Relaxed crystal structures

Mn3Fe9O16 (P2), relaxed in r2SCAN+U:
{"group": "P2", "cell": {"a": 5.997, "b": 6.026, "c": 8.451, "beta": 89.81}, "sites": [["Fe", "1a", 0, 0.248, 0], ["Mn", "1b", 0, 0.7506, 0.5], ["Mn", "2e", 0.7535, -0.0003, 0.2481], ["Fe", "1c", 0.5, 0.2467, 0], ["Fe", "1d", 0.5, 0.7516, 0.5], ["Fe", "2e", 0.7536, 0.4993, 0.248], ["Fe", "2e", 0.2553, 0.2533, 0.3745], ["Fe", "2e", 0.7461, 0.7457, 0.8747], ["O", "2e", 0.9929, 0.2624, 0.2481], ["O", "2e", 0.0111, 0.7366, 0.7536], ["O", "2e", 0.7379, 0.9886, 0.5041], ["O", "2e", 0.2619, 0.0112, 0.0059], ["O", "2e", 0.5108, 0.2613, 0.2394], ["O", "2e", 0.4907, 0.7371, 0.7389], ["O", "2e", 0.7389, 0.5066, 0.4885], ["O", "2e", 0.2613, 0.4918, 0.9898]]}

Mn3Fe9O16 (P2), relaxed in HSE06:
{"group": "P2", "cell": {"a": 5.987, "b": 5.985, "c": 8.452, "beta": 89.74}, "sites": [["Fe", "1a", 0, 0.2531, 0], ["Mn", "1b", 0, 0.752, 0.5], ["Mn", "2e", 0.7549, 0.0007, 0.2483], ["Fe", "1c", 0.5, 0.248, 0], ["Fe", "1d", 0.5, 0.7528, 0.5], ["Fe", "2e", 0.7565, 0.4985, 0.2487], ["Fe", "2e", 0.2557, 0.2545, 0.3751], ["Fe", "2e", 0.7452, 0.7478, 0.8743], ["O", "2e", 0.9904, 0.2629, 0.2553], ["O", "2e", 0.0093, 0.7365, 0.7553], ["O", "2e", 0.7362, 0.9894, 0.505], ["O", "2e", 0.2601, 0.016, 0.0065], ["O", "2e", 0.5096, 0.2632, 0.2387], ["O", "2e", 0.4909, 0.738, 0.7399], ["O", "2e", 0.7372, 0.5081, 0.4883], ["O", "2e", 0.2598, 0.4904, 0.9906]]}

Mn3Fe8O16 (P2), relaxed in r2SCAN+U:
{"group": "P2", "cell": {"a": 5.948, "b": 6.012, "c": 8.275, "beta": 88.84}, "sites": [["Mn", "1b", 0, 0.7506, 0.5], ["Mn", "2e", 0.755, 0.0053, 0.2454], ["Fe", "1c", 0.5, 0.2565, 0], ["Fe", "1d", 0.5, 0.7461, 0.5], ["Fe", "2e", 0.7715, 0.4942, 0.2366], ["Fe", "2e", 0.2473, 0.254, 0.3811], ["Fe", "2e", 0.7371, 0.7569, 0.8844], ["O", "2e", 0.9746, 0.2447, 0.2692], ["O", "2e", 0.0012, 0.7388, 0.7555], ["O", "2e", 0.7394, 0.9911, 0.4841], ["O", "2e", 0.2703, 1.0108, 0.9816], ["O", "2e", 0.5039, 0.2677, 0.2436], ["O", "2e", 0.4773, 0.7637, 0.7416], ["O", "2e", 0.7389, 0.5142, 0.4901], ["O", "2e", 0.271, 0.5018, 0.9908]]}

MnFe2O4 (Pm), relaxed in r2SCAN+U:
{"group": "Pm", "cell": {"a": 6.045, "b": 6.023, "c": 8.519, "beta": 89.64}, "sites": [["Mn", "1a", 0, 0, 0.125], ["Fe", "1b", -0.0068, 0.5, 0.8716], ["Mn", "1b", 0.4976, 0.5, 0.6235], ["Mn", "1a", 0.4955, 0, 0.3714], ["Fe", "2c", -0.0043, 0.2501, 0.4977], ["Fe", "2c", 0.4984, 0.2467, -0.0038], ["Mn", "1a", 0.2455, 0, 0.7483], ["Fe", "1a", 0.7434, 0, 0.75], ["Fe", "1b", 0.2461, 0.5, 0.2478], ["Fe", "1b", 0.7476, 0.5, 0.2484], ["O", "2c", -0.0035, 0.2741, 0.2587], ["O", "1a", 0.2794, 0, 1.0007], ["O", "1a", 0.7293, 0, 0.989], ["O", "2c", 0.9878, 0.2459, 0.7412], ["O", "1b", 0.2585, 0.5, 0.0013], ["O", "1b", 0.7374, 0.5, 0.0059], ["O", "2c", 0.5117, 0.235, 0.7637], ["O", "1b", 0.2245, 0.5, 0.4864], ["O", "1b", 0.7679, 0.5, 0.4842], ["O", "2c", 0.4976, 0.2761, 0.2343], ["O", "1a", 0.214, 0, 0.4981], ["O", "1a", 0.7675, 0, 0.5121]]}

Mn3Fe9O16 (Pm), relaxed in r2SCAN+U:
{"group": "Pm", "cell": {"a": 6.018, "b": 6.026, "c": 8.502, "beta": 89.82}, "sites": [["Mn", "1a", 0, 0, 0.125], ["Fe", "1b", 0.9949, 0.5, 0.8721], ["Mn", "1b", 0.4981, 0.5, 0.6248], ["Mn", "1a", 0.4959, 0, 0.373], ["Fe", "2c", 0.9968, 0.2505, 0.5004], ["Fe", "2c", 0.4976, 0.2467, 0.9957], ["Fe", "1a", 0.2497, 0, 0.7488], ["Fe", "1a", 0.7442, 0, 0.7506], ["Fe", "1b", 0.2464, 0.5, 0.2491], ["Fe", "1b", 0.7482, 0.5, 0.2491], ["O", "2c", 0.9976, 0.273, 0.2602], ["O", "1a", 0.2751, 0, 0.9932], ["O", "1a", 0.7281, 0, 0.9898], ["O", "2c", 0.9892, 0.246, 0.7416], ["O", "1b", 0.2573, 0.5, 0.0022], ["O", "1b", 0.7385, 0.5, 0.0059], ["O", "2c", 0.5091, 0.235, 0.7646], ["O", "1b", 0.2259, 0.5, 0.4871], ["O", "1b", 0.7681, 0.5, 0.4851], ["O", "2c", 0.4972, 0.2752, 0.2345], ["O", "1a", 0.2183, 0, 0.5073], ["O", "1a", 0.7691, 0, 0.5126]]}

Mn3Fe9O16 (P-4m2), relaxed in r2SCAN+U:
{"group": "P-4m2", "cell": {"a": 6.011, "c": 8.566}, "sites": [["Fe", "1a", 0, 0, 0], ["Mn", "1c", 0.5, 0.5, 0.5], ["Mn", "2g", 0, 0.5, 0.7503], ["Fe", "4j", 0.2498, 0, 0.6251], ["Fe", "4k", 0.2496, 0.5, 0.1245], ["O", "4j", 0.2696, 0, 0.8629], ["O", "4j", 0.2286, 0, 0.3871], ["O", "4k", 0.272, 0.5, 0.8869], ["O", "4k", 0.2282, 0.5, 0.3628]]}

Mn3Fe9O16 (Cm), relaxed in r2SCAN+U:
{"group": "Cm", "cell": {"a": 10.466, "b": 6.01, "c": 10.466, "beta": 109.9}, "sites": [["Mn", "2a", 0, 0, 0], ["Mn", "2a", 0.1253, 0, 0.3753], ["Mn", "2a", 0.5018, 0, 0.5002], ["Fe", "2a", 0.0646, 0, 0.6877], ["Fe", "2a", 0.3131, 0, 0.9377], ["Fe", "2a", 0.5621, 0, 0.1877], ["Fe", "2a", 0.6266, 0, 0.875], ["Fe", "2a", 0.8134, 0, 0.4375], ["Fe", "4b", 0.3117, 0.2502, 0.1867], ["Fe", "4b", 0.3153, 0.25, 0.6883], ["O", "2a", 0.1951, 0, 0.58], ["O", "2a", 0.2042, 0, 0.0668], ["O", "2a", 0.4234, 0, 0.81], ["O", "2a", 0.4321, 0, 0.2955], ["O", "2a", 0.6902, 0, 0.078], ["O", "2a", 0.7063, 0, 0.5679], ["O", "2a", 0.9206, 0, 0.3068], ["O", "2a", 0.9352, 0, 0.7959], ["O", "4b", 0.1936, 0.2719, 0.3066], ["O", "4b", 0.1955, 0.2307, 0.8063], ["O", "4b", 0.4313, 0.2287, 0.0687], ["O", "4b", 0.4334, 0.272, 0.5685]]}

Mn3Fe9O16 (P21/m), relaxed in r2SCAN+U:
{"group": "P2_1/m", "cell": {"a": 6.022, "b": 6.016, "c": 17.011, "beta": 90.24}, "sites": [["Mn", "2e", 0.0004, 0.25, 0.1902], ["Mn", "2e", 0.5008, 0.25, 0.0627], ["Mn", "2e", 0.9954, 0.25, 0.6869], ["Fe", "2a", 0, 0, 0], ["Fe", "2c", 0, 0, 0.5], ["Fe", "2e", 0.2485, 0.25, 0.3761], ["Fe", "2e", 0.2481, 0.25, 0.8745], ["Fe", "2e", 0.4962, 0.25, 0.5623], ["Fe", "2e", 0.7487, 0.25, 0.8743], ["Fe", "2e", 0.7587, 0.25, 0.3797], ["Fe", "4f", 0.4961, 0.0003, 0.7491], ["O", "2e", 0.2277, 0.25, 0.9941], ["O", "2e", 0.2397, 0.25, 0.4972], ["O", "2e", 0.2694, 0.25, 0.7549], ["O", "2e", 0.2782, 0.25, 0.2574], ["O", "2e", 0.7241, 0.25, 0.7552], ["O", "2e", 0.7257, 0.25, 0.2581], ["O", "2e", 0.7441, 0.25, 0.4968], ["O", "2e", 0.7722, 0.25, 0.9941], ["O", "4f", 0.0013, 0.5211, 0.1201], ["O", "4f", 0.0038, 0.0279, 0.377], ["O", "4f", 0.4982, 0.0219, 0.8687], ["O", "4f", 0.4986, 0.5109, 0.6274]]}
